Relaxed surfaces of SnSO4 (Pnma)

Miller indices refer to the conventional cell with roughly a = 8.8 Å, b = 5.3 Å, c = 7.1 Å. A slab's termination, or an adsorbate's site, needn't be the most stable one. Unless it was free, the lattice is the bulk crystal's, which may come from another functional.

A (011) slab (48 O, 12 S and 12 Sn atoms), relaxed in r2SCAN with the first 28 atoms held:
72
Lattice="9.1322 0 0 0 9.1095 0 0 0 27.2473" pbc="T T F"
Sn 2.734 0.836 11.438
Sn 1.832 5.391 11.438
Sn 7.3 0.732 11.512
Sn 6.398 5.286 11.512
O 5.636 1.883 12.441
O 8.062 6.438 12.441
O 1.829 3.608 12.701
O 2.737 8.163 12.701
O 1.07 1.332 12.832
O 3.496 5.886 12.832
O 8.575 3.107 13.057
O 5.123 7.662 13.057
S 0.813 2.711 13.338
S 3.753 7.265 13.338
S 5.379 1.904 13.91
S 8.319 6.458 13.91
O 4.009 1.507 14.191
O 0.557 6.062 14.191
O 5.636 3.283 14.416
O 8.062 7.837 14.416
O 6.395 1.006 14.546
O 7.303 5.561 14.546
O 1.07 2.732 14.806
O 3.496 7.286 14.806
Sn 2.734 3.883 15.736
Sn 1.832 8.437 15.736
Sn 7.3 3.778 15.81
Sn 6.398 8.333 15.81
Sn 1.387 2.569 7.684
Sn 3.179 7.124 7.684
O 8.022 3.449 8.077
O 5.677 8.004 8.077
O 1.761 0.529 8.388
O 2.805 5.083 8.388
O 3.387 2.784 8.616
O 1.179 7.339 8.616
O 5.14 4.487 8.853
O 8.558 9.042 8.853
S 3.769 4.143 9.099
S 0.797 8.698 9.099
S 8.251 3.4 9.502
S 5.447 7.955 9.502
O 0.572 2.947 9.699
O 3.994 7.502 9.699
O 5.579 0.162 10.179
O 7.342 2.455 10.196
O 8.12 4.717 10.179
O 6.356 7.01 10.196
O 3.456 4.215 10.558
O 1.11 8.77 10.558
O 8.022 0.399 16.689
O 5.676 4.954 16.689
O 2.776 2.159 17.051
O 1.013 4.452 17.069
O 1.79 6.714 17.051
O 3.553 9.007 17.069
O 5.138 1.667 17.549
O 8.56 6.222 17.549
S 3.685 1.214 17.746
S 0.881 5.769 17.746
S 8.335 0.471 18.149
S 5.363 5.026 18.149
O 0.574 0.127 18.395
O 3.992 4.682 18.395
O 7.953 1.83 18.631
O 5.745 6.385 18.631
O 6.327 4.086 18.86
O 7.371 8.641 18.86
O 3.456 1.165 19.17
O 1.11 5.72 19.17
Sn 5.954 2.045 19.564
Sn 7.745 6.6 19.564

A (210) slab (64 O, 16 S and 16 Sn atoms), relaxed in r2SCAN with the first 44 atoms held:
96
Lattice="7.4318 0 0 0 13.9428 0 0 0 27.1986" pbc="T T F"
O 5.912 2.621 11.027
O 5.236 9.592 11.027
O 2.196 6.2 11.135
O 1.52 13.171 11.135
O 0.263 4.788 11.354
Sn 5.51 4.787 11.352
O 3.453 11.76 11.354
Sn 5.638 11.758 11.352
S 5.079 1.538 11.626
S 6.068 8.509 11.626
S 1.363 5.454 12.122
S 2.353 12.425 12.122
Sn 1.794 2.205 12.396
O 3.979 2.203 12.394
Sn 1.922 9.177 12.396
O 7.169 9.175 12.394
O 5.912 0.792 12.613
O 5.236 7.763 12.613
O 2.196 4.371 12.721
O 1.52 11.342 12.721
O 0.877 6.351 13.158
O 2.838 13.323 13.158
O 6.554 3.631 14.041
O 4.593 10.602 14.041
O 5.236 5.612 14.478
O 5.912 12.583 14.478
O 2.196 2.219 14.586
O 1.52 9.191 14.586
O 0.263 0.808 14.805
Sn 5.51 0.806 14.803
O 3.453 7.779 14.805
Sn 5.638 7.777 14.803
S 6.068 4.529 15.076
S 5.079 11.5 15.076
S 1.363 1.473 15.573
S 2.353 8.444 15.573
Sn 1.922 5.196 15.846
O 7.169 5.194 15.844
Sn 1.794 12.167 15.846
O 3.979 12.166 15.844
O 5.236 3.782 16.063
O 5.912 10.754 16.063
O 2.196 0.39 16.171
O 1.52 7.362 16.171
O 4.648 4.594 7.178
O 6.499 11.565 7.178
O 6.054 6.54 7.661
O 5.094 13.511 7.661
O 1.499 3.361 7.916
O 2.217 10.333 7.916
O 3.324 1.748 8.03
O 0.392 8.719 8.03
S 5.162 5.461 8.193
S 5.986 12.433 8.193
Sn 5.408 1.648 8.336
Sn 5.739 8.619 8.336
S 2.213 2.472 8.788
S 1.503 9.443 8.788
Sn 1.894 6.201 8.931
Sn 1.822 13.172 8.931
O 4.081 6.191 8.965
O 7.067 13.162 8.965
O 5.945 4.694 9.217
O 5.203 11.665 9.217
O 1.318 1.347 9.264
O 2.398 8.318 9.264
O 2.794 3.141 9.969
O 0.922 10.112 9.969
O 4.626 0.661 10.536
O 6.522 7.632 10.536
O 0.91 2.35 16.662
O 2.806 9.322 16.662
O 4.638 6.841 17.23
O 6.51 13.813 17.23
O 5.034 1.664 17.935
O 6.113 8.636 17.935
O 1.487 5.289 17.982
O 2.229 12.26 17.982
O 3.351 3.791 18.234
O 0.365 10.763 18.234
Sn 5.538 3.782 18.267
Sn 5.61 10.753 18.267
S 5.929 0.54 18.41
S 5.219 7.511 18.41
Sn 1.693 1.363 18.863
Sn 2.023 8.335 18.863
S 2.27 4.521 19.006
S 1.446 11.493 19.006
O 7.04 1.263 19.169
O 4.108 8.234 19.169
O 5.933 6.621 19.283
O 5.215 13.593 19.283
O 1.378 3.442 19.538
O 2.338 10.414 19.538
O 2.783 5.389 20.021
O 0.933 12.36 20.021

A (110) slab (48 O, 12 S and 12 Sn atoms), relaxed in r2SCAN with the first 30 atoms held:
72
Lattice="7.4318 0 0 0 10.5427 0 0 0 28.8542" pbc="T T F"
O 2.196 9.569 11.703
O 7.169 2.249 11.919
Sn 1.922 2.252 11.92
O 0.263 8.307 12.372
Sn 5.51 8.305 12.371
O 5.236 0.987 12.588
O 5.912 6.152 12.773
S 1.363 9.187 12.88
O 4.593 4.137 13.008
O 0.877 10.374 13.565
S 5.079 5.324 13.693
O 2.196 8.36 13.8
O 1.52 2.982 13.985
Sn 1.794 6.207 14.202
O 3.979 6.205 14.2
O 3.453 1.719 14.654
Sn 5.638 1.717 14.653
O 5.912 4.942 14.869
O 5.236 10.107 15.054
S 2.353 2.599 15.161
O 6.554 8.092 15.289
O 2.838 3.787 15.846
S 6.068 9.28 15.974
O 1.52 1.772 16.082
O 2.196 6.937 16.266
Sn 1.922 10.162 16.483
O 7.169 10.16 16.482
O 0.263 5.674 16.935
Sn 5.51 5.672 16.934
O 5.236 8.897 17.151
O 2.308 1.884 7.404
O 0.516 0.331 7.995
O 6.127 8.749 8.341
Sn 5.878 0.39 8.361
S 1.645 1.255 8.498
O 4.839 6.671 8.485
O 2.574 0.286 9.211
S 5.257 7.863 9.173
O 1.06 2.163 9.497
O 1.431 5.734 9.59
O 4.13 8.729 9.648
Sn 1.937 8.791 9.636
O 3.429 4.464 10.169
Sn 5.497 4.628 10.397
O 6.031 7.484 10.405
O 6.42 0.283 10.609
O 5.181 2.34 10.561
S 2.263 5.309 10.681
S 6.013 1.468 11.42
O 2.814 6.428 11.474
O 1.513 4.392 11.617
O 5.918 3.532 17.238
O 4.618 1.496 17.38
S 1.418 6.456 17.434
S 5.169 2.615 18.173
O 1.012 7.64 18.245
O 2.251 5.584 18.294
O 1.401 0.44 18.449
Sn 1.934 3.296 18.457
O 4.003 3.46 18.685
O 3.301 9.738 19.206
Sn 5.495 9.675 19.218
O 6.001 2.19 19.264
O 6.372 5.761 19.357
O 4.858 7.638 19.643
S 2.174 0.061 19.681
O 2.592 1.253 20.369
S 5.787 6.669 20.356
Sn 1.554 7.534 20.493
O 1.305 9.718 20.514
O 6.916 7.593 20.859
O 5.124 6.04 21.45

A (011) slab (80 O, 20 S and 20 Sn atoms), relaxed in r2SCAN with the first 48 atoms held:
120
Lattice="9.1322 0 0 0 9.1095 0 0 0 35.8428" pbc="T T F"
S 5.379 1.904 13.91
S 8.319 6.458 13.91
O 4.009 1.507 14.191
O 0.557 6.062 14.191
O 5.636 3.283 14.416
O 8.062 7.837 14.416
O 6.395 1.006 14.546
O 7.303 5.561 14.546
O 1.07 2.732 14.806
O 3.496 7.286 14.806
Sn 2.734 3.883 15.736
Sn 1.832 8.437 15.736
Sn 7.3 3.778 15.81
Sn 6.398 8.333 15.81
O 8.062 0.374 16.739
O 5.636 4.929 16.739
O 2.737 2.1 16.999
O 1.829 6.655 16.999
O 1.07 4.378 17.129
O 3.496 8.933 17.129
O 5.123 1.599 17.354
O 8.575 6.154 17.354
S 3.753 1.202 17.635
S 0.813 5.757 17.635
S 8.319 0.395 18.207
S 5.379 4.95 18.207
O 4.009 4.554 18.488
O 0.557 9.108 18.488
O 8.062 1.774 18.713
O 5.636 6.329 18.713
O 6.395 4.053 18.844
O 7.303 8.607 18.844
O 3.496 1.223 19.104
O 1.07 5.778 19.104
Sn 1.832 2.374 20.033
Sn 2.734 6.929 20.033
Sn 6.398 2.27 20.107
Sn 7.3 6.825 20.107
O 8.062 3.421 21.036
O 5.636 7.976 21.036
O 1.829 0.592 21.297
O 2.737 5.146 21.297
O 3.496 2.87 21.427
O 1.07 7.425 21.427
O 8.575 0.09 21.652
O 5.123 4.645 21.652
S 3.753 4.249 21.933
S 0.813 8.804 21.933
Sn 1.441 2.568 7.666
Sn 3.125 7.123 7.666
O 8.01 3.376 8.027
O 5.688 7.931 8.027
O 1.741 0.514 8.338
O 2.825 5.068 8.338
O 3.386 2.786 8.696
O 1.18 7.34 8.696
O 5.125 4.491 8.975
O 8.573 9.046 8.975
S 3.734 4.164 9.155
S 0.832 8.719 9.155
S 8.259 3.366 9.449
S 5.439 7.921 9.449
O 0.573 2.916 9.651
O 3.993 7.471 9.651
O 5.556 0.157 10.084
O 8.142 4.712 10.084
O 7.348 2.464 10.196
O 6.35 7.018 10.196
O 3.343 4.29 10.583
O 1.223 8.845 10.583
Sn 7.267 0.651 11.407
Sn 6.431 5.206 11.407
Sn 2.807 0.955 11.553
Sn 1.759 5.51 11.553
O 5.631 1.875 12.44
O 8.067 6.43 12.44
O 1.764 3.65 12.697
O 2.802 8.204 12.697
O 1.039 1.367 12.816
O 3.527 5.922 12.816
O 8.528 3.122 13.103
O 5.171 7.677 13.103
S 0.771 2.735 13.349
S 3.795 7.29 13.349
S 8.361 3.417 22.494
S 5.338 7.972 22.494
O 0.605 3.031 22.739
O 3.962 7.585 22.739
O 5.606 0.231 23.027
O 8.093 4.786 23.027
O 7.368 2.503 23.145
O 6.33 7.058 23.145
O 3.501 4.277 23.402
O 1.065 8.832 23.402
Sn 7.373 0.642 24.289
Sn 6.325 5.197 24.289
Sn 2.701 0.946 24.435
Sn 1.865 5.501 24.435
O 5.789 1.863 25.26
O 7.909 6.417 25.26
O 1.784 3.689 25.647
O 2.782 8.244 25.647
O 0.99 1.441 25.759
O 3.576 5.996 25.759
O 8.559 3.236 26.192
O 5.139 7.791 26.192
S 0.873 2.786 26.394
S 3.693 7.341 26.394
S 5.398 1.988 26.687
S 8.3 6.543 26.687
O 4.007 1.661 26.867
O 0.559 6.216 26.867
O 5.747 3.367 27.147
O 7.952 7.921 27.147
O 6.307 1.084 27.505
O 7.391 5.639 27.505
O 1.122 2.776 27.816
O 3.444 7.331 27.816
Sn 7.691 3.584 28.177
Sn 6.007 8.139 28.177
